Relaxed structures from a DFT study of interstitial H in amorphous In-Ga oxide (In:Ga = 2:1)

They can include metastable forms and reference structures, such as a clean host or a free molecule. Learned potentials proposed many of the starting structures, and made any amorphous part.

A periodic cell (Ga24HIn48O108, charge +1), relaxed in HSE06:
181
Lattice="13.2038 0 0 0 13.2038 0 0 0 13.2038" pbc="T T T"
O 10.944 2.976 0.009
In 2.308 1.483 0.14
In 4.037 5.536 0.059
O 8.316 7.438 0.097
O 0.259 5.406 0.247
In 7.444 5.518 0.246
In 7.221 9.135 0.157
In 5.346 2.452 0.38
O 0.576 2.592 0.387
H 0.681 3.566 0.418
O 8.803 0.677 0.503
Ga 4.667 10.884 0.56
O 2.877 10.391 0.716
O 5.689 4.41 0.795
O 10.448 5.694 0.761
In 10.255 7.711 0.794
In 12.422 10.173 0.934
O 8.39 3.802 1.003
Ga 12.116 1.94 1.051
O 12.215 8.152 1.111
In 10.388 12.591 1.077
Ga 1.864 11.884 1.177
O 3.437 2.744 1.345
Ga 2.822 8.637 1.301
O 6.107 0.948 1.629
O 2.608 0.162 2.046
In 0.02 6.515 1.955
O 3.763 5.383 2.136
O 6.672 6.497 2.063
In 10.03 4.273 2.243
O 0.588 11.148 2.223
O 7.301 9.343 2.287
O 5.062 11.184 2.346
O 11.655 0.575 2.438
O 11.076 10.942 2.381
O 1.428 8.089 2.467
O 11.787 3.063 2.607
O 4.087 8.406 2.633
O 8.779 12.322 2.578
In 7.972 0.983 2.678
Ga 2.756 3.753 2.76
Ga 5.583 5.176 2.758
O 9.625 8.223 2.769
In 4.735 13.116 2.902
Ga 7.953 7.405 3.025
In 9.117 10.338 2.961
O 11.81 5.607 3.147
O 1.455 5.22 3.184
O 9.337 2.336 3.41
O 1.413 2.572 3.426
O 8.924 5.702 3.544
In 3.003 6.83 3.558
In 12.404 12.096 3.62
O 6.684 4.014 3.672
In 5.568 9.547 3.67
Ga 2.015 0.9 3.763
Ga 11.004 1.671 3.88
In 13.096 4.013 4.096
O 6.323 0.605 4.224
O 3.946 3.299 4.17
In 0.862 9.242 4.199
O 4.73 5.935 4.418
O 3.521 0.185 4.571
O 7.058 8.034 4.579
In 10.717 6.463 4.689
O 0.786 13.141 4.727
In 5.811 2.532 4.832
O 12.577 10.466 4.849
Ga 8.056 4.614 4.932
O 11.192 0.02 4.984
O 12.39 7.916 5.027
O 9.676 10.365 4.978
O 6.665 10.917 5.006
O 2.431 10.276 5.081
O 2.008 7.648 5.207
O 11.998 2.523 5.281
Ga 5.724 6.951 5.646
O 4.801 8.579 5.613
Ga 11.236 9.33 5.586
Ga 6.827 12.642 5.648
O 12.288 5.223 5.737
O 8.434 0.308 5.928
O 7.574 3.008 5.89
In 3.654 4.466 5.863
O 9.63 5.009 5.902
In 7.942 9.458 5.941
O 1.624 4.639 6.047
O 9.829 7.917 6.025
In 2.464 12.116 6.112
O 7.132 5.792 6.157
In 0.528 6.614 6.232
In 9.98 12.142 6.334
In 12.715 0.702 6.381
Ga 3.175 9.053 6.371
O 4.92 2.909 6.771
In 11.136 3.866 6.885
O 4.706 5.862 7.014
Ga 8.336 1.828 7.132
O 11.22 10.218 7.22
O 5.977 13.127 7.242
O 8.476 11.042 7.335
O 3.125 0.471 7.404
O 3.337 10.623 7.442
O 0.744 12.342 7.435
O 0.786 1.917 7.477
In 8.921 6.559 7.465
O 10.09 2.241 7.565
Ga 1.233 3.693 7.6
Ga 4.718 1.23 7.668
In 6.238 4.505 7.798
O 2.61 7.949 7.806
O 7.725 8.445 7.783
O 11.305 12.952 7.826
O 0.037 7.051 8.158
O 12.806 4.056 8.423
O 10.286 5.08 8.434
O 7.472 3.032 8.537
In 9.698 9.587 8.527
O 2.663 4.358 8.563
In 12.531 11.279 8.577
O 8.282 0.55 8.694
In 3.708 6.343 8.783
In 7.208 11.928 8.827
In 1.624 0.488 8.883
O 7.555 5.769 8.907
Ga 1.258 8.086 9.141
O 5.738 10.428 9.106
Ga 3.912 10.69 9.14
O 10.123 7.651 9.167
In 10.277 1.041 9.286
In 11.873 6.034 9.424
Ga 6.786 8.865 9.382
O 4.872 1.734 9.48
O 0.606 9.771 9.555
O 5.073 4.869 9.692
O 5.27 7.666 9.659
In 8.884 4.415 9.885
O 8.266 10.334 9.917
O 11.116 10.398 9.939
O 3.104 12.329 9.912
Ga 13.202 3.035 10.011
In 7.084 1.732 10.097
O 1.666 2.204 10.162
O 12.005 1.725 10.32
In 3.52 3.381 10.283
O 2.446 7.114 10.309
O 0.182 12.507 10.289
Ga 6.374 6.162 10.535
O 6.533 12.916 10.644
O 9.119 2.492 10.652
O 7.587 7.799 10.741
O 3.256 9.885 10.671
O 13 7.265 10.783
O 12.94 4.601 10.937
Ga 9.385 7.408 10.911
O 10.315 12.924 10.924
In 4.499 0.137 11.033
O 10.268 5.726 11.057
In 12.262 9.133 11.128
In 1.619 11.157 11.179
Ga 12.077 0.162 11.384
In 9.617 10.964 11.415
O 7.508 4.925 11.452
In 4.125 8.196 11.48
In 1.272 6.036 11.727
O 2.832 4.616 11.878
O 3.916 1.881 12.026
O 10.349 8.597 11.967
O 6.843 1.845 12.216
O 5.406 6.617 12.151
O 0.402 10.028 12.423
In 11.589 4.828 12.525
In 8.941 2.509 12.717
O 1.881 12.714 12.736
O 8.001 11.021 12.844
In 7.088 12.912 12.833
O 5.27 9.409 12.897
O 5.009 12.451 12.909
O 10.955 11.086 12.962
O 2.834 7.414 13.118
O 12.12 0.384 13.18

A periodic cell (Ga24HIn48O108, charge +1), relaxed in r2SCAN:
181
Lattice="13.2038 0 0 0 13.2038 0 0 0 13.2038" pbc="T T T"
In 4.081 5.524 0.028
O 8.592 11.391 0.015
O 11.021 3.089 0.068
In 2.383 1.512 0.16
O 0.11 5.72 0.181
In 7.805 5.318 0.267
In 5.45 2.492 0.369
In 6.555 8.202 0.515
O 10.093 5.626 0.647
Ga 4.745 10.887 0.622
O 8.883 0.788 0.723
O 2.933 10.411 0.735
O 5.825 4.468 0.756
In 10.176 7.714 0.819
In 12.478 10.154 0.829
In 10.391 12.571 0.837
Ga 12.259 1.976 0.983
O 8.412 3.488 1.167
Ga 2.821 8.641 1.235
Ga 1.894 11.887 1.163
O 12.097 8.206 1.285
O 3.558 2.712 1.434
O 6.176 0.993 1.631
O 2.626 0.162 2.037
In 0.054 6.583 2.007
O 6.75 6.555 1.957
O 3.793 5.352 2.094
O 10.898 10.99 2.119
In 10.178 4.225 2.238
O 0.544 11.182 2.16
O 7.17 9.325 2.27
O 11.593 0.583 2.434
O 1.482 8.127 2.447
O 5.055 11.22 2.412
O 4.202 8.36 2.466
In 7.99 1.496 2.589
O 11.978 3.036 2.578
Ga 5.649 5.176 2.686
Ga 2.81 3.78 2.789
O 9.558 8.257 2.779
In 8.968 10.385 2.779
In 4.784 13.184 2.912
O 11.697 5.629 2.979
O 8.607 12.565 3.004
Ga 7.96 7.381 3.148
O 1.474 5.273 3.196
O 1.451 2.571 3.338
O 8.848 5.702 3.499
In 12.335 12.142 3.526
O 9.462 2.55 3.6
O 6.708 3.902 3.571
In 3.092 6.838 3.565
Ga 2.009 0.893 3.738
In 5.504 9.574 3.728
Ga 11.099 1.7 3.889
H 8.953 12.679 3.903
In 13.192 4.003 4.133
O 4.918 6.036 4.229
In 0.824 9.255 4.16
O 6.288 0.709 4.267
O 3.858 3.434 4.344
O 3.52 0.229 4.584
In 10.676 6.493 4.599
O 7.04 8.057 4.62
O 12.488 10.492 4.694
O 0.762 13.159 4.702
O 9.608 10.431 4.837
In 5.706 2.593 4.891
Ga 8.072 4.543 4.887
O 12.355 7.95 4.912
O 11.17 0.032 4.996
O 2.402 10.288 5.042
O 6.603 10.957 5.035
O 1.99 7.639 5.177
O 12.081 2.526 5.298
Ga 11.162 9.362 5.459
O 12.206 5.289 5.552
Ga 5.709 6.916 5.625
O 4.732 8.54 5.565
Ga 6.792 12.698 5.636
O 9.617 5.004 5.816
O 8.439 0.305 5.92
O 7.514 3.025 5.946
In 7.942 9.511 5.912
O 9.789 7.958 5.964
O 1.396 4.513 6.108
O 7.127 5.764 6.123
In 2.458 12.151 6.101
In 3.405 4.223 6.235
In 0.471 6.59 6.187
Ga 3.123 9.049 6.34
In 12.715 0.715 6.412
In 10.007 12.151 6.392
In 11.113 3.92 6.84
O 4.914 2.844 6.886
O 4.647 5.788 6.938
O 11.194 10.258 7.109
Ga 8.369 1.821 7.156
O 8.497 11.034 7.35
O 5.974 13.089 7.283
O 3.05 0.55 7.422
In 8.829 6.581 7.412
O 3.336 10.636 7.393
O 0.75 12.343 7.416
O 10.134 2.241 7.555
Ga 4.702 1.152 7.747
O 0.596 1.932 7.712
O 7.686 8.452 7.749
Ga 0.986 3.71 7.844
In 6.253 4.458 7.753
O 2.628 7.939 7.787
O 11.334 12.955 7.882
O 13.133 7.263 8.028
O 12.615 4.438 8.259
O 10.123 5.145 8.35
O 2.664 4.245 8.478
In 9.703 9.578 8.492
In 12.559 11.228 8.529
O 7.511 3.027 8.577
O 8.354 0.546 8.698
In 3.744 6.357 8.758
O 7.459 5.771 8.89
In 7.248 11.931 8.855
In 1.557 0.494 8.973
Ga 1.236 8.07 9.083
O 5.749 10.433 9.069
Ga 3.929 10.727 9.088
O 10.099 7.675 9.194
In 10.414 1.104 9.343
In 11.787 6.106 9.29
Ga 6.783 8.873 9.379
O 4.934 1.683 9.536
O 0.629 9.755 9.536
O 5.046 4.873 9.721
O 5.248 7.657 9.668
In 8.862 4.429 9.85
O 11.12 10.376 9.869
O 3.153 12.337 9.895
O 8.255 10.297 9.952
In 7.161 1.688 10.119
In 3.585 3.334 10.298
O 2.42 7.077 10.261
O 0.202 12.373 10.296
O 1.83 2.072 10.403
O 12.158 1.531 10.541
Ga 6.402 6.169 10.542
O 9.248 2.519 10.63
O 3.267 9.88 10.592
O 12.961 7.21 10.687
O 7.573 7.752 10.665
O 6.602 12.87 10.705
O 13.032 4.435 11.013
O 10.266 5.76 11.022
Ga 9.359 7.452 10.971
O 10.191 12.922 10.952
In 4.542 0.087 11.091
In 12.307 9.135 11.093
Ga 0.234 2.651 11.201
In 1.662 11.099 11.202
In 4.068 8.21 11.431
In 9.642 10.881 11.434
O 7.498 4.866 11.454
Ga 12.018 13.022 11.457
In 1.251 5.989 11.677
O 2.87 4.604 11.866
O 10.37 8.666 12
O 4.053 1.876 12.088
O 7 1.832 12.235
O 5.477 6.754 12.251
O 0.611 9.749 12.438
In 11.584 4.954 12.49
O 11.474 11.219 12.519
In 9.118 2.427 12.682
O 1.948 12.683 12.707
O 5.269 9.467 12.824
In 7.206 12.927 12.903
O 5.121 12.452 12.979
O 0.574 2.441 13.103
O 2.857 7.392 13.075
O 8.319 7.376 13.115
O 12.024 0.407 13.202

A periodic cell (Ga24HIn48O108, charge +1), relaxed in HSE06:
181
Lattice="13.2038 0 0 0 13.2038 0 0 0 13.2038" pbc="T T T"
O 11.008 3.106 0.046
In 4.085 5.542 0.042
In 2.375 1.52 0.168
O 0.108 5.745 0.158
In 7.79 5.336 0.264
In 5.433 2.502 0.383
O 10.109 5.64 0.638
In 6.568 8.226 0.556
O 8.854 0.783 0.689
Ga 4.751 10.905 0.65
O 5.822 4.477 0.762
In 10.171 7.718 0.803
In 12.462 10.158 0.811
O 2.937 10.425 0.765
In 10.369 12.565 0.799
Ga 12.228 1.976 0.959
O 8.42 3.518 1.147
Ga 1.893 11.905 1.149
O 12.086 8.217 1.269
Ga 2.824 8.655 1.267
O 3.518 2.759 1.405
O 6.122 1.085 1.726
O 2.616 0.181 2.033
In 0.046 6.589 1.986
O 6.749 6.573 1.987
O 3.802 5.366 2.104
O 10.851 11.003 2.086
O 0.497 11.245 2.088
In 10.18 4.24 2.225
O 7.145 9.397 2.272
O 11.593 0.583 2.41
O 5.023 11.24 2.443
In 7.999 1.482 2.546
O 1.464 8.126 2.462
O 4.174 8.38 2.523
O 11.965 3.042 2.555
Ga 5.644 5.197 2.705
O 9.525 8.276 2.738
Ga 2.811 3.779 2.804
In 8.959 10.388 2.797
O 11.702 5.644 2.975
O 8.566 12.574 3.008
In 4.77 13.189 2.961
O 1.468 5.254 3.178
Ga 7.985 7.357 3.174
O 1.463 2.563 3.375
O 9.459 2.527 3.55
O 8.878 5.699 3.519
In 12.312 12.13 3.501
O 6.711 3.949 3.603
In 3.081 6.828 3.57
Ga 1.969 0.863 3.738
In 5.513 9.584 3.736
Ga 11.089 1.683 3.866
H 8.903 12.696 3.905
In 13.188 3.976 4.105
O 4.899 6.046 4.249
In 0.811 9.19 4.219
O 6.216 0.694 4.346
O 3.879 3.436 4.349
O 3.452 0.163 4.589
In 10.707 6.459 4.627
O 7.048 8.06 4.618
O 12.434 10.422 4.578
O 0.708 13.141 4.685
O 9.581 10.417 4.845
In 5.734 2.613 4.894
Ga 8.074 4.56 4.911
O 11.151 0.012 4.972
O 12.36 7.916 4.979
O 2.333 10.256 5.124
O 6.585 10.952 5.074
O 1.992 7.591 5.189
O 12.063 2.505 5.277
O 12.231 5.239 5.538
Ga 11.144 9.342 5.454
Ga 5.71 6.919 5.628
O 4.751 8.552 5.581
Ga 6.769 12.693 5.677
O 9.63 5.003 5.833
O 8.422 0.294 5.944
O 7.535 3.025 5.942
O 9.792 7.937 5.947
In 7.926 9.514 5.922
O 1.43 4.503 6.12
O 7.131 5.775 6.139
In 2.465 12.136 6.133
In 3.43 4.224 6.239
In 0.487 6.537 6.191
In 12.71 0.702 6.389
Ga 3.152 9.056 6.371
In 10 12.149 6.378
In 11.118 3.903 6.841
O 4.93 2.847 6.887
O 4.657 5.783 6.958
O 11.204 10.259 7.089
Ga 8.367 1.822 7.159
O 5.971 13.085 7.328
O 3.063 0.539 7.444
In 8.843 6.581 7.419
O 3.383 10.647 7.41
O 8.51 11.033 7.354
O 0.754 12.34 7.415
O 10.127 2.245 7.564
O 0.606 1.914 7.681
O 7.705 8.454 7.749
Ga 4.707 1.163 7.766
Ga 1.002 3.689 7.834
In 6.252 4.473 7.779
O 2.669 7.947 7.805
O 11.336 12.951 7.85
O 13.189 7.206 8.034
O 12.624 4.412 8.244
O 10.136 5.14 8.355
O 2.67 4.235 8.486
In 9.721 9.582 8.475
In 12.566 11.228 8.52
O 7.503 3.034 8.579
O 8.345 0.559 8.708
In 3.769 6.369 8.778
O 7.478 5.769 8.896
In 7.264 11.932 8.858
In 1.56 0.497 8.963
Ga 1.263 8.065 9.074
O 5.776 10.433 9.098
Ga 3.958 10.735 9.111
O 10.121 7.675 9.151
In 10.41 1.098 9.326
In 11.813 6.081 9.276
Ga 6.809 8.873 9.384
O 0.635 9.741 9.515
O 4.927 1.707 9.552
O 5.053 4.885 9.726
O 5.268 7.663 9.697
In 8.869 4.427 9.848
O 11.148 10.347 9.85
O 8.284 10.297 9.936
O 3.175 12.339 9.914
In 7.151 1.703 10.116
In 3.576 3.347 10.298
O 2.43 7.077 10.268
O 0.215 12.368 10.285
O 1.824 2.08 10.382
O 12.159 1.521 10.507
O 9.23 2.518 10.635
Ga 6.418 6.182 10.557
O 3.276 9.881 10.603
O 12.959 7.189 10.679
O 7.61 7.749 10.659
O 6.585 12.888 10.683
Ga 9.398 7.449 10.918
O 10.213 12.888 10.882
O 13.036 4.422 11.02
O 10.283 5.758 11.003
In 4.536 0.107 11.11
In 12.33 9.113 11.072
Ga 0.226 2.636 11.188
In 1.669 11.102 11.195
In 9.675 10.865 11.403
Ga 12.014 13.017 11.428
O 7.518 4.88 11.455
In 4.081 8.222 11.457
In 1.253 5.972 11.658
O 2.892 4.629 11.864
O 10.384 8.649 11.974
O 4.042 1.877 12.104
O 6.978 1.829 12.236
O 5.485 6.762 12.264
O 0.593 9.773 12.414
In 11.587 4.964 12.482
O 11.47 11.226 12.509
In 9.102 2.446 12.681
O 1.975 12.691 12.695
In 7.224 12.915 12.815
O 5.263 9.465 12.876
O 5.166 12.452 12.984
O 0.556 2.404 13.086
O 2.885 7.417 13.101
O 8.603 11.413 13.141
O 11.947 0.436 13.155
O 8.303 7.381 13.153

A periodic cell (Ga24HIn48O108, charge +1), relaxed in r2SCAN:
181
Lattice="13.2038 0 0 0 13.2038 0 0 0 13.2038" pbc="T T T"
In 4.09 5.507 0.041
O 12.154 0.418 0.085
O 11.004 3.014 0.082
O 13.2 5.687 0.116
O 8.475 7.549 0.065
In 2.416 1.476 0.184
In 7.534 5.641 0.178
In 7.22 9.11 0.194
In 5.522 2.456 0.422
O 9.712 5.347 0.533
Ga 4.653 10.838 0.587
O 2.866 10.34 0.699
O 5.851 4.444 0.792
In 12.368 10.151 0.825
Ga 12.318 2.047 1.043
O 12.118 8.169 1.145
Ga 1.845 11.838 1.138
In 10.463 12.719 1.053
In 10.267 7.352 1.16
Ga 2.824 8.589 1.291
O 8.386 2.956 1.401
O 6.26 0.834 1.55
O 3.661 2.574 1.521
O 2.63 0.081 2.029
In 0.052 6.526 1.966
O 6.671 6.596 1.958
O 3.784 5.299 2.11
O 10.96 11 2.211
O 0.517 11.14 2.155
In 9.996 4.139 2.282
O 7.279 9.417 2.32
O 5.027 11.171 2.37
O 8.773 12.653 2.427
O 11.718 0.676 2.514
O 1.433 8.069 2.458
O 11.946 3.175 2.619
O 11.346 5.951 2.595
O 4.077 8.383 2.637
Ga 5.658 5.22 2.714
In 7.998 1.366 2.808
Ga 2.861 3.72 2.775
In 4.814 13.149 2.848
In 8.994 10.56 2.901
O 9.56 8.249 2.957
O 1.427 5.224 3.142
Ga 7.852 7.492 3.064
O 1.475 2.486 3.239
O 8.75 5.691 3.465
O 6.655 3.921 3.624
In 3.03 6.783 3.607
In 12.404 12.132 3.575
Ga 2.074 0.835 3.721
In 5.477 9.572 3.73
O 9.48 2.538 3.81
Ga 11.11 1.706 3.983
O 6.338 0.731 4.226
In 0.115 3.863 4.175
In 0.816 9.207 4.178
O 4.861 6.013 4.275
O 3.796 3.39 4.386
In 10.561 6.599 4.473
O 3.598 0.198 4.561
O 6.979 8.094 4.608
O 0.834 13.148 4.744
O 12.537 10.493 4.765
In 5.673 2.596 4.907
Ga 8.017 4.607 4.901
O 12.287 7.949 4.893
O 9.633 10.503 4.897
O 11.232 0.029 5.026
O 6.656 10.999 4.965
O 2.379 10.256 5.08
O 12.146 5.271 5.245
O 1.922 7.577 5.22
O 12.153 2.498 5.362
Ga 11.169 9.391 5.492
Ga 5.666 6.941 5.637
O 4.721 8.565 5.624
Ga 6.815 12.714 5.641
O 9.581 5.131 5.808
O 8.427 0.377 5.93
In 7.94 9.514 5.909
O 7.472 3.095 5.997
O 9.757 8.034 5.993
O 1.362 4.441 6.055
O 7.097 5.82 6.144
In 2.469 12.128 6.118
In 0.338 6.523 6.154
In 3.389 4.237 6.262
Ga 3.102 9.039 6.38
In 9.983 12.203 6.375
In 12.749 0.689 6.457
In 11.079 3.982 6.724
O 4.895 2.845 6.894
O 4.625 5.789 6.954
O 11.198 10.299 7.131
Ga 8.356 1.864 7.171
O 8.469 11.073 7.33
O 5.966 13.108 7.268
O 3.019 0.571 7.404
In 8.828 6.614 7.413
O 3.336 10.633 7.426
O 10.133 2.307 7.511
O 0.76 12.339 7.453
Ga 4.681 1.155 7.742
In 6.258 4.465 7.74
O 0.51 1.93 7.84
Ga 0.961 3.69 7.833
O 2.642 7.945 7.834
O 7.687 8.475 7.766
O 11.328 12.983 7.895
O 12.641 4.608 8.03
O 13.092 7.342 7.962
O 10.123 5.135 8.334
O 2.623 4.229 8.471
In 9.708 9.607 8.472
O 7.511 3.048 8.605
In 12.562 11.23 8.55
O 8.386 0.578 8.712
In 3.756 6.372 8.777
O 7.468 5.79 8.898
In 7.254 11.952 8.859
In 1.572 0.476 9.007
Ga 1.222 8.034 9.09
O 5.763 10.441 9.097
Ga 3.94 10.684 9.122
In 11.775 6.135 9.236
O 10.093 7.685 9.155
In 10.481 1.205 9.288
Ga 6.807 8.882 9.398
O 4.903 1.681 9.529
O 0.659 9.747 9.543
O 5.04 4.841 9.675
O 5.287 7.662 9.664
In 8.874 4.434 9.848
O 8.271 10.303 9.924
O 11.137 10.386 9.879
O 3.14 12.309 9.895
In 7.157 1.696 10.127
In 3.583 3.327 10.313
O 2.441 7.043 10.291
O 0.193 12.358 10.334
O 1.839 2.04 10.447
Ga 6.391 6.146 10.504
O 12.14 1.505 10.629
O 9.289 2.534 10.64
O 13.033 7.193 10.589
O 3.316 9.849 10.654
O 6.579 12.889 10.686
O 7.599 7.791 10.761
O 10.244 12.85 10.805
O 12.981 4.386 10.961
O 10.308 5.792 10.989
Ga 9.413 7.477 10.956
In 4.519 0.101 11.078
In 12.324 9.082 11.053
Ga 0.249 2.628 11.247
In 1.681 11.066 11.198
O 7.531 4.882 11.448
In 4.13 8.156 11.489
In 9.646 10.739 11.471
H 9.738 0.071 11.576
Ga 12.087 13.002 11.554
In 1.224 5.916 11.652
O 2.846 4.559 11.902
O 10.416 8.697 11.93
O 4.069 1.877 12.118
O 6.959 1.873 12.211
O 5.477 6.593 12.151
O 0.494 9.846 12.423
In 11.481 4.866 12.471
O 11.295 11.351 12.636
In 9.025 2.461 12.714
O 1.94 12.664 12.701
O 9.108 0.38 12.927
O 5.269 9.362 12.923
O 5.045 12.383 12.925
In 7.135 12.854 12.91
O 8.122 10.943 12.961
O 0.632 2.492 13.149
O 2.871 7.354 13.119

A periodic cell (Ga24HIn48O108, charge +1), relaxed in HSE06:
181
Lattice="13.2038 0 0 0 13.2038 0 0 0 13.2038" pbc="T T T"
O 11 3.033 0.04
In 4.089 5.517 0.044
O 12.102 0.435 0.064
O 13.198 5.711 0.092
O 8.479 7.58 0.111
In 2.414 1.484 0.186
In 7.534 5.676 0.173
In 7.242 9.145 0.226
In 5.508 2.469 0.421
O 9.713 5.361 0.551
Ga 4.661 10.847 0.596
O 2.876 10.352 0.729
O 5.855 4.455 0.785
In 12.355 10.151 0.807
Ga 12.292 2.053 1.014
In 10.45 12.716 1.044
O 12.102 8.173 1.131
Ga 1.849 11.856 1.123
In 10.265 7.343 1.199
Ga 2.828 8.602 1.319
O 8.411 2.938 1.394
O 3.632 2.617 1.493
O 6.23 0.861 1.567
In 0.055 6.529 1.943
O 2.639 0.091 2.022
O 6.696 6.593 1.975
O 3.793 5.31 2.111
O 0.478 11.198 2.086
O 10.935 10.997 2.183
In 9.988 4.133 2.283
O 7.306 9.441 2.341
O 5.041 11.175 2.38
O 8.77 12.656 2.425
O 11.71 0.659 2.507
O 1.422 8.067 2.469
O 11.934 3.167 2.589
O 11.367 5.955 2.607
Ga 5.66 5.23 2.716
O 4.06 8.405 2.678
In 7.994 1.359 2.787
Ga 2.859 3.724 2.789
In 9.004 10.576 2.918
In 4.823 13.14 2.87
O 9.567 8.234 2.982
O 1.42 5.199 3.118
Ga 7.866 7.489 3.085
O 1.493 2.477 3.282
O 8.774 5.677 3.482
O 6.657 3.945 3.637
In 3.03 6.771 3.603
In 12.403 12.116 3.557
Ga 2.065 0.808 3.721
In 5.497 9.573 3.735
O 9.48 2.508 3.788
Ga 11.099 1.674 3.974
O 6.329 0.744 4.241
In 0.1 3.841 4.152
In 0.806 9.133 4.241
O 4.862 6.034 4.268
O 3.816 3.409 4.394
In 10.573 6.582 4.488
O 3.578 0.146 4.555
O 6.98 8.102 4.612
O 12.5 10.431 4.67
O 0.825 13.122 4.739
In 5.691 2.618 4.91
Ga 8.017 4.621 4.919
O 9.615 10.502 4.907
O 11.237 -0.001 5.021
O 12.279 7.916 4.957
O 6.646 11.001 4.992
O 12.148 5.234 5.243
O 1.912 7.509 5.21
O 2.317 10.224 5.16
O 12.137 2.476 5.343
Ga 11.151 9.378 5.492
Ga 5.66 6.94 5.638
O 4.733 8.573 5.637
Ga 6.811 12.722 5.654
O 9.584 5.141 5.827
In 7.935 9.518 5.92
O 8.425 0.371 5.954
O 7.481 3.1 5.997
O 9.743 8.034 5.991
O 1.367 4.419 6.055
In 0.344 6.47 6.15
In 2.469 12.12 6.136
O 7.09 5.827 6.155
In 3.387 4.224 6.277
In 12.749 0.676 6.443
Ga 3.142 9.066 6.422
In 9.981 12.203 6.375
In 11.068 3.971 6.726
O 4.902 2.843 6.889
O 4.617 5.78 6.96
O 11.209 10.301 7.119
Ga 8.349 1.868 7.181
O 8.483 11.074 7.338
O 5.974 13.12 7.281
O 3.031 0.556 7.415
In 8.831 6.62 7.42
O 3.389 10.66 7.442
O 10.119 2.317 7.528
O 0.76 12.335 7.457
Ga 4.684 1.161 7.751
O 0.526 1.906 7.807
Ga 0.956 3.668 7.82
In 6.25 4.474 7.753
O 2.667 7.962 7.843
O 7.692 8.482 7.768
O 11.325 12.987 7.883
O 12.624 4.561 8.035
O 13.138 7.27 7.964
O 10.119 5.139 8.343
O 2.616 4.209 8.461
In 9.722 9.618 8.465
In 12.564 11.236 8.547
O 7.489 3.049 8.607
O 8.38 0.587 8.727
In 3.777 6.396 8.784
O 7.469 5.788 8.897
In 7.266 11.957 8.864
In 1.578 0.477 8.998
O 10.108 7.69 9.12
Ga 1.232 8.024 9.082
O 5.782 10.45 9.124
Ga 3.962 10.699 9.147
In 11.784 6.116 9.222
In 10.47 1.202 9.284
Ga 6.825 8.889 9.403
O 4.889 1.699 9.535
O 0.655 9.734 9.522
O 5.032 4.856 9.671
O 5.296 7.677 9.683
In 8.869 4.44 9.849
O 8.293 10.309 9.914
O 11.15 10.391 9.864
O 3.15 12.315 9.912
In 7.149 1.707 10.129
In 3.567 3.339 10.301
O 2.437 7.037 10.283
O 0.196 12.357 10.332
O 1.827 2.051 10.421
Ga 6.397 6.159 10.508
O 12.133 1.495 10.605
O 9.268 2.543 10.639
O 13.021 7.184 10.579
O 7.622 7.788 10.75
O 3.318 9.853 10.666
O 6.563 12.909 10.672
O 10.235 12.851 10.803
Ga 9.434 7.481 10.913
O 12.979 4.376 10.969
O 10.315 5.796 10.981
In 12.331 9.076 11.029
In 4.513 0.12 11.086
Ga 0.237 2.616 11.234
In 1.678 11.069 11.191
O 7.544 4.913 11.453
In 4.144 8.173 11.512
In 9.655 10.73 11.463
Ga 12.074 12.998 11.542
H 9.734 0.064 11.569
In 1.214 5.897 11.62
O 2.857 4.582 11.89
O 10.418 8.705 11.882
O 4.058 1.878 12.124
O 6.947 1.877 12.213
O 5.472 6.597 12.15
O 0.474 9.863 12.398
In 11.478 4.886 12.467
O 11.285 11.356 12.629
In 9.025 2.452 12.708
O 1.957 12.673 12.69
O 9.093 0.379 12.924
O 5.294 9.372 12.947
O 8.115 10.956 12.926
O 5.066 12.377 12.914
In 7.131 12.861 12.874
O 0.623 2.462 13.131
O 2.909 7.382 13.141
